Relaxed point defects in Cd4ZnO5 (R3m)

Each is one defect in a periodic cell, named by the atoms that it adds and removes. Nearby atoms may have rearranged, and its site needn't be the most stable one. Unless it was free, the lattice is the bulk crystal's, which may come from another functional.

One Zn vacancy (Cd36O45Zn8, net moment 1.9 μB), relaxed in r2SCAN:
89
Lattice="-3.4889 4.0286 14.5494 -8.7221 -5.0357 14.5494 -1.7444 -1.0071 29.0989" pbc="T T T"
Cd -0.003 -0.002 0.043
Cd -1.742 -1.006 3.072
O -1.755 -1.013 5.27
O -3.495 -2.018 7.731
O -1.774 1.002 7.711
O -3.499 0.003 10.733
O -5.233 -3.021 10.756
Cd -1.739 -1.004 11.525
O -6.982 -4.031 13.744
O -5.245 -0.997 13.745
O -1.74 -1.005 13.694
O -3.5 2.023 13.724
Cd -3.481 -2.01 14.537
Cd -5.237 1.018 14.586
O -3.476 -2.007 16.701
O -8.719 -5.034 16.769
O -6.981 -2.016 16.755
O -5.234 1.011 16.764
Cd -8.727 -3.016 17.599
Cd -5.227 -3.018 17.582
Cd -6.981 0 17.607
Cd -3.467 -0.006 17.569
O -9.146 -2.776 19.684
O -4.815 -2.78 19.67
O -6.981 0.009 19.807
O -3.483 -0.005 19.769
Zn -5.196 -0.971 20.312
Zn -1.745 -1.007 20.291
Zn -3.503 1.957 20.321
O -1.744 -1.007 22.231
O -8.729 -0.977 22.263
O -5.228 -0.983 22.25
O -3.509 1.991 22.261
O -6.974 -4.026 22.445
Cd -8.742 -5.047 23.025
Cd -6.976 -1.987 23.04
Cd -3.491 -2.015 23.052
Cd -5.245 1.007 23.11
O -8.727 -5.039 25.222
O -10.468 -2.011 25.247
O -6.972 -1.999 25.235
O -3.494 -2.017 25.235
O -5.235 0.997 25.282
Cd -8.713 -3.023 26.061
Cd -5.238 -3.024 26.08
Cd -6.976 -0.011 26.123
Cd -3.479 -0.012 26.095
O -8.71 -3.018 28.242
O -5.233 -3.022 28.261
O -6.975 -0.015 28.295
O -3.487 -0.014 28.273
Cd -10.462 -4.025 29.075
Cd -6.978 -4.029 29.114
Cd -8.726 -1.018 29.126
Cd -5.226 -1.016 29.135
O -10.463 -4.034 31.241
O -6.978 -4.029 31.293
O -8.725 -1.009 31.304
O -5.231 -1.009 31.314
Cd -8.738 -5.045 32.118
Cd -10.464 -2.022 32.149
Cd -5.227 1.029 32.119
Cd -6.979 -2.017 32.157
O -10.466 -2.504 34.233
O -8.729 -5.04 34.318
O -5.235 1.015 34.318
O -6.971 -2.021 34.356
Zn -8.707 -3.077 34.873
Zn -5.238 -3.024 34.89
Zn -6.928 0.015 34.861
Zn -3.546 0.016 34.871
O -8.7 -3.043 36.812
O -6.954 -0.008 36.799
Cd -10.465 -4.03 37.611
Cd -8.698 -1.02 37.59
Cd -6.971 -4.025 37.682
Cd -5.239 -1.017 37.66
O -10.465 -4.031 39.796
O -8.706 -1.01 39.784
Cd -10.464 -2.005 40.611
Cd -5.239 1.022 40.645
Cd -8.734 -5.043 40.664
Cd -6.986 -2.007 40.673
O -10.457 -2.006 42.791
Cd -12.205 -3.019 43.624
Cd -8.734 -3.019 43.676
O -12.214 -3.015 45.79
Zn -10.507 -1.974 49.422
Cd -12.212 -3.019 52.161

Cu in place of one Cd atom (Cd35CuO45Zn9, charge +1, atomic moments summing to 1.9 μB), relaxed in r2SCAN:
90
Lattice="-5.2333 -9.0643 0 5.2333 -9.0643 0 1.7444 -5.0357 14.5494" pbc="T T T"
Cd -0.005 -18.122 0.024
Cd 3.48 -12.093 0.039
Cd 1.729 -9.056 0.034
Cd -0.004 -6.04 0.029
Cd 3.471 -6.032 0.007
Cd 1.737 -3.03 0.007
O 0.008 -18.126 2.206
O -1.744 -15.108 2.189
O 1.749 -15.107 2.161
O -3.486 -12.096 2.189
O 0.002 -12.086 2.17
O 3.505 -12.093 2.222
O -1.737 -9.054 2.158
O 1.752 -9.051 2.217
O 0.016 -6.045 2.227
Cd 0.006 -16.106 3.027
Cd -1.738 -13.093 3.03
Cd 1.739 -13.098 3.022
Cd -3.472 -10.073 3.011
Cd -0.006 -10.071 3.016
Cd 3.493 -10.071 3.038
Cd -1.755 -7.051 3.039
Cd 1.761 -7.048 3.082
Cd 0.011 -4.026 3.073
O 0.02 -16.127 5.242
O -1.723 -13.105 5.24
O 1.762 -13.103 5.235
O -3.458 -10.081 5.227
O 0.02 -10.077 5.231
O 3.509 -10.079 5.252
O -1.751 -7.07 5.276
O 1.808 -7.079 5.311
O 0.022 -3.998 5.3
Zn 1.731 -17.156 5.76
Zn 0.018 -14.105 5.762
Zn 3.498 -14.098 5.768
Zn -1.715 -11.093 5.757
Zn 1.755 -11.091 5.759
Zn 5.261 -11.033 5.761
Zn 0.019 -8.079 5.767
Zn 3.559 -8.097 5.79
Zn 1.775 -5.035 5.776
O 1.556 -17.258 7.733
O 0.018 -14.127 7.7
O 3.487 -14.092 7.716
O -1.726 -11.079 7.695
O 1.778 -11.07 7.697
O 5.258 -10.826 7.732
O 0.015 -8.067 7.713
O 1.768 -5.036 7.719
O 3.724 -8.196 7.773
Cu 0.026 -18.135 8.492
Cd 1.749 -15.163 8.508
Cd -1.719 -15.147 8.518
Cd -3.49 -12.058 8.5
Cd 0.03 -12.097 8.515
Cd 3.544 -12.049 8.503
Cd -1.76 -9.065 8.511
Cd 1.793 -9.057 8.522
Cd 0.009 -6.041 8.549
O -0.06 -18.102 10.415
O -1.771 -15.105 10.686
O 1.735 -15.124 10.681
O -3.526 -12.062 10.669
O -0.003 -12.08 10.691
O 3.497 -12.069 10.674
O -1.78 -9.051 10.682
O 1.727 -9.048 10.691
O -0.016 -6.036 10.717
Cd 1.662 -19.095 11.457
Cd -0.026 -16.136 11.484
Cd -1.773 -13.074 11.514
Cd 1.747 -13.093 11.523
Cd -0.028 -10.062 11.54
Cd 3.488 -10.048 11.498
Cd 3.478 -16.11 11.573
Cd 5.221 -13.087 11.568
Cd 1.725 -7.041 11.572
O 1.702 -19.121 13.634
O -0.018 -16.129 13.657
O 3.485 -16.112 13.744
O -1.761 -13.085 13.693
O 1.744 -13.085 13.704
O 5.225 -13.09 13.737
O -0.004 -10.072 13.721
O 3.48 -10.07 13.672
O 1.734 -7.049 13.742
Cd 3.446 -20.126 14.519
Cd 1.72 -17.125 14.538
Cd -0.015 -14.106 14.516

Cu in place of one Cd atom (Cd35CuO45Zn9, charge -3), loosely relaxed in r2SCAN:
90
Lattice="-5.2333 -9.0643 0 5.2333 -9.0643 0 1.7444 -5.0357 14.5494" pbc="T T T"
Cd -5.212 -9.056 0.028
Cd -1.731 -9.075 0.003
Cd 1.763 -9.057 0.019
Cd -3.478 -6.043 0.011
Cd 0.005 -6.047 0.014
Cd -1.724 -3.017 0.014
Cd -1.732 -15.071 0.111
Cd -3.455 -12.105 0.108
Cd 0.007 -12.101 0.063
O 0.024 -18.105 2.218
O 1.743 -15.122 2.195
O -0.077 -12.158 2.239
O 3.504 -12.099 2.206
O -1.743 -9.088 2.187
O 1.742 -9.038 2.212
O -0.012 -6.062 2.2
O -1.748 -14.85 2.285
O -3.338 -12.193 2.292
Cd -0.076 -16.047 2.989
Cd 1.725 -13.096 3.006
Cd -3.48 -10.137 3.001
Cd 0.002 -10.115 3.001
Cd 3.498 -10.067 3.007
Cd -1.754 -7.077 3.019
Cd 1.81 -6.979 2.99
Cd 0.053 -4.031 3.006
Cu -1.679 -12.947 3.093
O -1.763 -13.112 5.138
O -0.016 -16.127 5.214
O 1.732 -13.109 5.228
O -3.506 -10.088 5.222
O -0.008 -10.087 5.223
O 3.473 -10.088 5.225
O -1.76 -7.065 5.233
O 1.728 -7.064 5.217
O -0.016 -4.047 5.229
Zn 1.717 -17.141 5.709
Zn -0.045 -14.102 5.687
Zn 3.476 -14.115 5.733
Zn -1.759 -11.127 5.677
Zn 1.73 -11.095 5.725
Zn 5.218 -11.096 5.721
Zn -0.009 -8.071 5.72
Zn 3.471 -8.069 5.711
Zn 1.757 -5.038 5.697
O -0.023 -14.101 7.638
O -1.76 -11.088 7.631
O 1.736 -5.038 7.649
O 1.721 -17.128 7.656
O 3.478 -14.107 7.679
O 1.738 -11.08 7.67
O 5.216 -11.082 7.665
O -0.012 -8.056 7.668
O 3.474 -8.065 7.656
Cd -0.021 -18.133 8.508
Cd -1.759 -15.113 8.493
Cd 1.713 -15.11 8.487
Cd -3.501 -12.089 8.49
Cd -0.021 -12.089 8.479
Cd 3.476 -12.091 8.515
Cd -1.766 -9.075 8.477
Cd 1.729 -9.065 8.509
Cd -0.003 -6.041 8.513
O 0.002 -18.128 10.68
O -1.733 -15.11 10.667
O 1.746 -15.112 10.665
O -3.483 -12.08 10.665
O 0.009 -12.08 10.654
O 3.504 -12.078 10.688
O -1.745 -9.059 10.656
O 1.756 -9.055 10.683
O 0.014 -6.033 10.694
Cd 1.748 -19.131 11.548
Cd 3.491 -16.112 11.544
Cd -1.737 -13.09 11.524
Cd 1.748 -13.093 11.527
Cd 0 -10.066 11.527
Cd 0.004 -16.115 11.557
Cd 5.246 -13.079 11.571
Cd 3.493 -10.065 11.57
Cd 1.76 -7.044 11.567
O 1.748 -19.139 13.717
O 0.011 -16.139 13.728
O 3.49 -16.119 13.725
O -1.725 -13.092 13.696
O 1.758 -13.098 13.701
O 5.255 -13.053 13.748
O 0.009 -10.068 13.701
O 3.504 -10.07 13.737
O 1.794 -7.056 13.745

Cu in place of one Cd atom (Cd35CuO45Zn9, charge -2, atomic moments summing to 0.9 μB), loosely relaxed in r2SCAN:
90
Lattice="-5.2333 -9.0643 0 5.2333 -9.0643 0 1.7444 -5.0357 14.5494" pbc="T T T"
Cd -0.003 -18.125 0.027
Cd 1.733 -15.107 0.008
Cd 3.474 -12.094 0.021
Cd -1.747 -9.071 0.005
Cd 1.74 -9.073 0.016
Cd -0.003 -6.05 -0.001
Cd -1.752 -15.077 0.122
Cd -3.473 -12.101 0.055
Cd -0.041 -12.108 0.141
O 0.025 -18.122 2.218
O 1.73 -15.099 2.193
O -3.351 -12.189 2.227
O 3.478 -12.114 2.214
O -1.743 -9.066 2.189
O 1.731 -9.076 2.207
O -0.012 -6.057 2.182
O -1.787 -14.909 2.31
O -0.214 -12.179 2.322
Cd -0.064 -16.063 2.992
Cd 1.654 -13.066 3.001
Cd -3.468 -10.14 2.988
Cd -0.018 -10.129 3.008
Cd 3.496 -10.078 3.013
Cd -1.766 -7.051 3.015
Cd 1.757 -7.037 3.005
Cd 0.039 -4.032 2.992
Cu -1.879 -13.099 3.173
O -1.697 -13.105 5.144
O 0.019 -16.118 5.211
O 1.774 -13.092 5.223
O -3.463 -10.081 5.208
O 0.025 -10.066 5.23
O 3.51 -10.073 5.228
O 1.761 -7.054 5.225
O -1.724 -7.05 5.228
O 0.028 -4.03 5.214
Zn 1.757 -17.13 5.708
Zn 0.023 -14.101 5.704
Zn 3.512 -14.096 5.727
Zn -1.716 -11.1 5.694
Zn 1.764 -11.081 5.73
Zn 5.256 -11.083 5.719
Zn 0.019 -8.059 5.738
Zn 3.506 -8.057 5.72
Zn 1.784 -5.033 5.697
O -1.733 -11.084 7.641
O 1.765 -5.025 7.647
O 1.756 -17.12 7.653
O 0.012 -14.097 7.652
O 3.512 -14.096 7.673
O 1.762 -11.07 7.675
O 5.248 -11.071 7.662
O 3.503 -8.05 7.664
O 0.012 -8.043 7.683
Cd 0.012 -18.121 8.503
Cd -1.732 -15.1 8.5
Cd 1.756 -15.104 8.492
Cd -3.478 -12.08 8.501
Cd 0.009 -12.082 8.488
Cd 3.505 -12.079 8.508
Cd -1.738 -9.068 8.492
Cd 1.758 -9.054 8.509
Cd 0.025 -6.027 8.524
O 0.007 -18.125 10.677
O -1.738 -15.111 10.677
O 1.751 -15.112 10.669
O -3.489 -12.076 10.677
O 0.005 -12.083 10.664
O 3.503 -12.081 10.683
O -1.748 -9.059 10.67
O 1.756 -9.057 10.685
O 0.002 -6.037 10.706
Cd -1.743 -13.089 11.53
Cd 1.75 -13.093 11.525
Cd -0.001 -10.066 11.526
Cd 1.744 -19.127 11.566
Cd 0.008 -16.115 11.555
Cd 3.482 -16.118 11.571
Cd 5.24 -13.08 11.576
Cd 3.5 -10.066 11.554
Cd 1.753 -7.047 11.565
O 1.723 -19.127 13.736
O 0.008 -16.13 13.724
O -1.747 -13.096 13.703
O 1.744 -13.102 13.698
O -0.005 -10.076 13.7
O 3.498 -10.078 13.723
O 1.754 -7.062 13.744
O 3.441 -16.146 13.752
O 5.23 -13.058 13.756

Cu in place of one Cd atom (Cd35CuO45Zn9, atomic moments summing to 1 μB), loosely relaxed in r2SCAN:
90
Lattice="-5.2333 -9.0643 0 5.2333 -9.0643 0 1.7444 -5.0357 14.5494" pbc="T T T"
Cd -0.023 -12.098 0.007
Cd 1.731 -9.055 0.011
Cd 5.23 -9.064 0.004
Cd -1.744 -3.031 0.01
Cd -1.727 -15.065 0.126
Cd -3.448 -12.086 0.129
O -0.004 -18.127 2.193
O 1.774 -15.114 2.17
O -0.179 -12.199 2.2
O 3.487 -12.107 2.201
O 1.722 -9.054 2.205
O -1.733 -9.044 2.172
O 0.049 -6.015 2.179
O -1.673 -14.894 2.325
O -3.272 -12.136 2.32
Cd 0.018 -16.102 3.031
Cd 1.692 -13.095 3.004
Cd -3.473 -10.072 3.023
Cd -0.028 -10.127 3.003
Cd 3.477 -10.078 3.035
Cd -1.698 -7.028 3.027
Cd 1.814 -7.003 3.014
Cd 0.077 -3.987 3.011
Cu -1.655 -13.068 3.073
O -1.798 -13.132 5.066
O -0.008 -16.133 5.23
O 1.722 -13.103 5.207
O -3.505 -10.079 5.226
O -0.015 -10.101 5.207
O 3.478 -10.086 5.233
O -1.749 -7.061 5.23
O 1.736 -7.077 5.216
O -0.023 -4.035 5.215
Zn -0.05 -14.108 5.698
Zn -1.776 -11.125 5.703
Zn 1.722 -5.054 5.708
Zn 1.736 -17.135 5.759
Zn 3.475 -14.106 5.757
Zn 1.732 -11.095 5.757
Zn 5.221 -11.092 5.758
Zn -0.006 -8.079 5.757
Zn 3.481 -8.074 5.759
O -0.03 -14.094 7.636
O -1.757 -11.107 7.64
O 1.73 -5.044 7.649
O 1.741 -17.122 7.694
O 3.486 -14.097 7.696
O 1.749 -11.077 7.693
O 5.227 -11.077 7.693
O 0 -8.062 7.696
O 3.486 -8.061 7.694
Cd -0.005 -18.129 8.528
Cd -1.762 -15.104 8.502
Cd 1.715 -15.096 8.489
Cd -3.5 -12.101 8.504
Cd -0.008 -12.088 8.487
Cd 3.488 -12.084 8.537
Cd -1.753 -9.092 8.49
Cd 1.745 -9.064 8.536
Cd -0.005 -6.045 8.536
O -0.002 -18.128 10.706
O -1.753 -15.111 10.684
O 1.742 -15.107 10.676
O -3.5 -12.088 10.685
O -0.002 -12.083 10.667
O 3.499 -12.07 10.719
O -1.749 -9.062 10.676
O 1.761 -9.059 10.717
O 0.01 -6.033 10.729
Cd 1.742 -19.139 11.534
Cd -0.007 -16.11 11.534
Cd 3.478 -16.116 11.535
Cd -1.748 -13.091 11.51
Cd 1.739 -13.091 11.514
Cd -0.004 -10.07 11.513
Cd 5.233 -13.078 11.583
Cd 3.497 -10.062 11.589
Cd 1.754 -7.051 11.578
O 1.743 -19.147 13.715
O -0.01 -16.112 13.715
O 3.479 -16.118 13.733
O -1.753 -13.098 13.69
O 1.743 -13.086 13.696
O 0.005 -10.071 13.695
O 5.228 -13.041 13.776
O 3.52 -10.053 13.771
O 1.785 -7.076 13.77
Cd -0.007 -14.091 14.54
Cd -1.738 -11.087 14.539
Cd 1.748 -11.073 14.545

Cu in place of one Cd atom (Cd35CuO45Zn9, charge +3, atomic moments summing to 3.8 μB), loosely relaxed in r2SCAN:
90
Lattice="-5.2333 -9.0643 0 5.2333 -9.0643 0 1.7444 -5.0357 14.5494" pbc="T T T"
Cd 0.001 -18.123 0.032
Cd 3.485 -12.093 0.045
Cd 1.732 -9.054 0.045
Cd 0.014 -6.029 0.026
Cd 3.477 -6.026 0.01
Cd 1.743 -3.029 0.012
O -0.001 -18.129 2.211
O -1.752 -15.106 2.188
O 1.743 -15.112 2.154
O -3.494 -12.093 2.19
O -0.008 -12.09 2.164
O 3.495 -12.096 2.223
O -1.749 -9.063 2.156
O 1.743 -9.053 2.222
O 0.008 -6.04 2.225
Cd 0.001 -16.105 3.027
Cd -1.746 -13.091 3.04
Cd 1.729 -13.104 3.025
Cd -3.481 -10.075 3.027
Cd -0.016 -10.076 3.025
Cd 3.484 -10.076 3.042
Cd -1.759 -7.057 3.038
Cd 1.751 -7.047 3.083
Cd 0.004 -4.026 3.081
O 0.013 -16.124 5.248
O -1.731 -13.097 5.246
O 1.756 -13.102 5.236
O -3.48 -10.074 5.248
O 0.01 -10.076 5.236
O 3.504 -10.077 5.259
O -1.768 -7.076 5.28
O 1.799 -7.074 5.313
O 0.014 -3.989 5.309
Zn 1.721 -17.15 5.759
Zn 0.014 -14.094 5.766
Zn 3.488 -14.099 5.767
Zn -1.721 -11.089 5.765
Zn 1.746 -11.092 5.76
Zn 5.246 -11.035 5.761
Zn 0.012 -8.079 5.767
Zn 3.548 -8.09 5.763
Zn 1.77 -5.029 5.78
O 0.014 -14.117 7.706
O 3.49 -14.097 7.717
O -1.746 -11.066 7.706
O 1.772 -11.069 7.702
O 0.01 -8.064 7.715
O 1.76 -5.032 7.724
O 1.543 -17.241 7.76
O 5.232 -10.826 7.755
O 3.718 -8.195 7.756
Cu 0.017 -18.129 8.445
Cd -1.723 -15.138 8.506
Cd 1.75 -15.134 8.518
Cd -3.496 -12.062 8.505
Cd 0.016 -12.084 8.511
Cd 3.522 -12.066 8.512
Cd -1.757 -9.055 8.515
Cd 1.783 -9.056 8.509
Cd 0.013 -6.042 8.554
O -0.002 -18.124 10.344
O -1.757 -15.128 10.679
O 1.744 -15.12 10.69
O -3.515 -12.077 10.679
O 0.001 -12.079 10.694
O 3.505 -12.075 10.684
O -1.758 -9.048 10.689
O 1.757 -9.046 10.682
O -0.006 -6.039 10.727
Cd 1.704 -19.111 11.455
Cd -0.006 -16.154 11.46
Cd -1.751 -13.095 11.503
Cd 1.753 -13.091 11.531
Cd 0.005 -10.06 11.527
Cd 3.52 -10.049 11.471
Cd 3.491 -16.107 11.575
Cd 5.232 -13.092 11.57
Cd 1.738 -7.045 11.57
O 1.71 -19.124 13.629
O -0.016 -16.139 13.633
O 3.497 -10.059 13.649
O 3.485 -16.109 13.748
O -1.763 -13.094 13.688
O 1.743 -13.081 13.716
O 5.225 -13.09 13.744
O 0.004 -10.067 13.713
O 1.733 -7.047 13.744
Cd 3.465 -20.132 14.515
Cd 1.722 -17.124 14.541
Cd -0.01 -14.118 14.517

Cu in place of one Cd atom (Cd35CuO45Zn9, charge +2, atomic moments summing to 2.9 μB), relaxed in r2SCAN:
90
Lattice="-5.2333 -9.0643 0 5.2333 -9.0643 0 1.7444 -5.0357 14.5494" pbc="T T T"
Cd 3.478 -12.093 0.047
Cd 1.725 -9.052 0.043
Cd 5.227 -9.056 0.03
Cd -0.004 -6.036 0.033
Cd 3.467 -6.026 0.01
Cd 1.736 -3.03 0.013
O 0.003 -18.131 2.207
O -1.748 -15.109 2.188
O 1.745 -15.109 2.152
O -3.489 -12.096 2.19
O -0.003 -12.087 2.167
O 3.501 -12.096 2.225
O -1.744 -9.059 2.151
O 1.748 -9.052 2.222
O 0.014 -6.04 2.227
Cd 0.004 -16.107 3.025
Cd -1.741 -13.093 3.038
Cd 1.732 -13.102 3.026
Cd -3.475 -10.076 3.019
Cd -0.013 -10.072 3.022
Cd 3.488 -10.075 3.045
Cd -1.757 -7.055 3.035
Cd 1.755 -7.046 3.087
Cd 0.009 -4.026 3.084
O 0.02 -16.129 5.241
O -1.722 -13.103 5.246
O 1.762 -13.105 5.237
O -3.465 -10.078 5.236
O 0.019 -10.077 5.234
O 3.51 -10.079 5.259
O -1.75 -7.069 5.271
O 1.81 -7.077 5.316
O 0.023 -3.988 5.312
Zn 1.735 -17.151 5.747
Zn 0.02 -14.106 5.763
Zn 3.496 -14.099 5.769
Zn -1.714 -11.092 5.76
Zn 1.752 -11.094 5.761
Zn 5.259 -11.031 5.767
Zn 0.019 -8.079 5.768
Zn 3.557 -8.096 5.777
Zn 1.777 -5.032 5.78
O 1.561 -17.247 7.729
O 0.02 -14.125 7.703
O 3.494 -14.092 7.719
O -1.732 -11.072 7.7
O 1.778 -11.07 7.702
O 0.018 -8.065 7.717
O 1.767 -5.032 7.725
O 5.25 -10.816 7.753
O 3.729 -8.197 7.767
Cu 0.036 -18.12 8.471
Cd 1.757 -15.152 8.508
Cd -1.716 -15.144 8.508
Cd -3.49 -12.056 8.5
Cd 0.027 -12.092 8.507
Cd 3.54 -12.054 8.507
Cd -1.756 -9.058 8.509
Cd 1.796 -9.057 8.514
Cd 0.016 -6.041 8.552
O -0.055 -18.135 10.382
O -1.766 -15.116 10.68
O 1.736 -15.123 10.685
O -3.521 -12.069 10.673
O -0.004 -12.076 10.689
O 3.495 -12.074 10.682
O -1.773 -9.048 10.686
O 1.736 -9.046 10.689
O -0.013 -6.034 10.724
Cd 1.674 -19.098 11.452
Cd -0.018 -16.157 11.461
Cd -1.763 -13.084 11.503
Cd 1.746 -13.093 11.526
Cd -0.016 -10.058 11.534
Cd 3.495 -10.051 11.493
Cd 3.482 -16.105 11.576
Cd 5.225 -13.084 11.568
Cd 1.731 -7.041 11.571
O 1.698 -19.122 13.628
O -0.025 -16.139 13.636
O 3.482 -16.11 13.749
O -1.767 -13.089 13.685
O 1.738 -13.082 13.709
O 5.221 -13.089 13.74
O -0.006 -10.07 13.716
O 3.477 -10.067 13.666
O 1.729 -7.047 13.744
Cd 3.446 -20.126 14.514
Cd 1.713 -17.122 14.541
Cd -0.017 -14.117 14.512

One interstitial H atom (Cd28HO35Zn7), relaxed in r2SCAN with the lattice free:
71
Lattice="8.7986 2.9739 -0.036 1.6999 9.094 0.0107 7.1287 -20.2551 14.404" pbc="T T T"
Cd 8.789 2.969 -0.03
Cd 8.752 9.043 -0.022
O 3.544 -0.034 2.131
O 3.473 6.046 2.148
O 6.997 6.013 2.149
O 10.52 5.974 2.102
O 7.053 -0.046 2.174
O 5.262 2.992 2.168
O 8.787 2.962 2.177
Cd 5.281 -1.06 2.943
Cd 8.819 -1.097 2.879
Cd 3.48 1.993 2.919
Cd 7.019 1.976 2.935
Cd 10.577 1.953 2.888
Cd 5.223 5.029 2.943
Cd 8.758 5.007 2.936
O 10.498 -4.161 5.102
O 7.032 -4.071 5.149
O 8.904 -1.183 5.112
O 10.671 1.934 5.121
O 3.484 -4.004 5.158
O 5.312 -1.042 5.17
O 6.615 2.207 5.174
Zn 8.764 -5.114 5.662
Zn 5.224 -4.816 5.713
Zn 10.633 -2.21 5.66
Zn 7.083 -2.067 5.681
Zn 9.446 0.568 5.737
Zn 4.989 0.891 5.722
Zn 12.421 0.948 5.682
H 7.262 1.835 5.796
O 7.085 -8.149 7.475
O 10.611 -8.176 7.61
O 12.337 -5.152 7.587
O 5.303 -5.076 7.623
O 8.832 -5.133 7.591
O 7.058 -2.08 7.61
O 10.581 -2.088 7.593
Cd 5.325 -9.14 8.381
Cd 7.063 -6.129 8.385
Cd 10.574 -6.147 8.448
Cd 8.818 -3.104 8.417
Cd 12.34 -3.117 8.404
Cd 14.093 -0.076 8.443
Cd 8.854 -9.175 8.464
O 14.122 -6.16 10.52
O 7.097 -12.186 10.582
O 10.619 -12.204 10.567
O 8.826 -9.154 10.613
O 12.369 -9.185 10.598
O 7.055 -6.122 10.558
O 10.583 -6.132 10.614
Cd 8.856 -13.19 11.415
Cd 12.387 -13.23 11.353
Cd 7.054 -10.165 11.424
Cd 10.596 -10.182 11.408
Cd 14.137 -10.223 11.372
Cd 8.804 -7.117 11.426
Cd 12.363 -7.144 11.389
O 12.382 -13.229 13.534
O 14.162 -16.275 13.559
O 10.645 -16.247 13.561
O 8.843 -13.189 13.598
O 15.897 -13.234 13.559
O 10.584 -10.187 13.588
O 14.13 -10.202 13.557
Cd 8.867 -17.24 14.348
Cd 12.393 -17.272 14.369
Cd 10.614 -14.213 14.356
Cd 14.131 -14.242 14.358
Cd 12.359 -11.203 14.35

Na in place of one Cd atom (Cd35NaO45Zn9, charge +1), loosely relaxed in r2SCAN:
90
Lattice="-5.2333 -9.0643 0 5.2333 -9.0643 0 1.7444 -5.0357 14.5494" pbc="T T T"
Cd -1.683 -15.172 0.008
Cd 0.067 -12.113 0.006
Cd -1.75 -9.05 0.037
Cd 1.76 -9.076 0.008
Cd -0.009 -6.059 0.049
O -1.621 -15.284 2.141
O 0.208 -12.099 2.138
O 0.105 -18.284 2.151
O 1.842 -15.157 2.175
O 3.688 -12.089 2.16
O -1.722 -9.119 2.207
O 1.76 -9.068 2.184
O 0.07 -6.032 2.217
Cd 0.114 -16.24 2.968
Na -1.313 -13.341 3.017
Cd 1.91 -13.116 2.954
Cd 0.043 -10.152 3
Cd 3.502 -10.072 2.994
Cd -1.657 -7.099 3.038
Cd 1.844 -7.048 3.015
Cd -3.419 -10.086 3.122
Cd 0.057 -4.077 3.123
O -3.14 -12.283 3.446
O -2.533 -12.631 4.809
O -0.005 -16.13 5.188
O 1.747 -13.079 5.175
O -0.088 -10.038 5.205
O 3.393 -10.015 5.196
O -1.784 -7.033 5.239
O 1.673 -6.993 5.218
O -3.649 -9.925 5.299
O -0.205 -3.96 5.298
Zn 1.666 -11.029 5.725
Zn -1.906 -10.856 5.726
Zn -0.032 -8.046 5.742
Zn 3.411 -8.022 5.739
Zn 1.476 -5.005 5.722
Zn 1.729 -17.084 5.816
Zn 3.443 -14.11 5.781
Zn 5.113 -11.006 5.774
Zn 0.472 -14.372 5.852
O -1.79 -11.078 7.627
O 1.705 -11.071 7.648
O 1.727 -4.992 7.624
O 1.724 -17.058 7.75
O -0.009 -14.091 7.655
O 3.416 -14.12 7.71
O 5.17 -11.036 7.706
O -0.01 -8.062 7.675
O 3.468 -8.032 7.665
Cd -0.03 -18.091 8.535
Cd -1.788 -15.079 8.472
Cd -3.547 -12.053 8.493
Cd -0.046 -12.059 8.48
Cd 3.436 -12.09 8.491
Cd -1.76 -9.062 8.509
Cd 1.735 -9.066 8.506
Cd -0.022 -6.032 8.463
Cd 1.711 -15.08 8.66
O -0.001 -6.039 10.633
O -0.01 -18.11 10.723
O -1.725 -15.096 10.659
O -3.49 -12.081 10.665
O 0.004 -12.088 10.656
O 3.477 -12.133 10.666
O -1.732 -9.071 10.681
O 1.765 -9.078 10.692
O 1.773 -15.08 10.8
Cd 1.733 -7.033 11.445
Cd 1.749 -19.136 11.518
Cd 0.01 -16.087 11.527
Cd 3.53 -16.129 11.538
Cd -1.749 -13.079 11.512
Cd 5.237 -13.104 11.504
Cd 0.005 -10.08 11.525
Cd 3.496 -10.136 11.484
Cd 1.725 -13.05 11.592
O 1.764 -19.149 13.689
O 0.066 -16.104 13.74
O 3.541 -16.117 13.702
O -1.726 -13.103 13.692
O 5.252 -13.142 13.672
O 3.519 -10.179 13.703
O 0.031 -10.083 13.705
O 1.751 -7.049 13.659
O 1.749 -13.099 13.759
Cd 3.521 -8.112 14.098
Cd -3.474 -14.104 14.531
Cd -1.73 -11.086 14.539
Cd 0.02 -8.072 14.541
